Relaxed crystal structures

CdZnSeS (R3m), relaxed in r2SCAN:
{"group": "R3m", "cell": {"a": 4.077, "c": 20.028}, "sites": [["Cd", "3a", 0, 0, 0], ["Zn", "3a", 0, 0, 0.4951], ["Se", "3a", 0, 0, 0.8679], ["S", "3a", 0, 0, 0.3792]]}
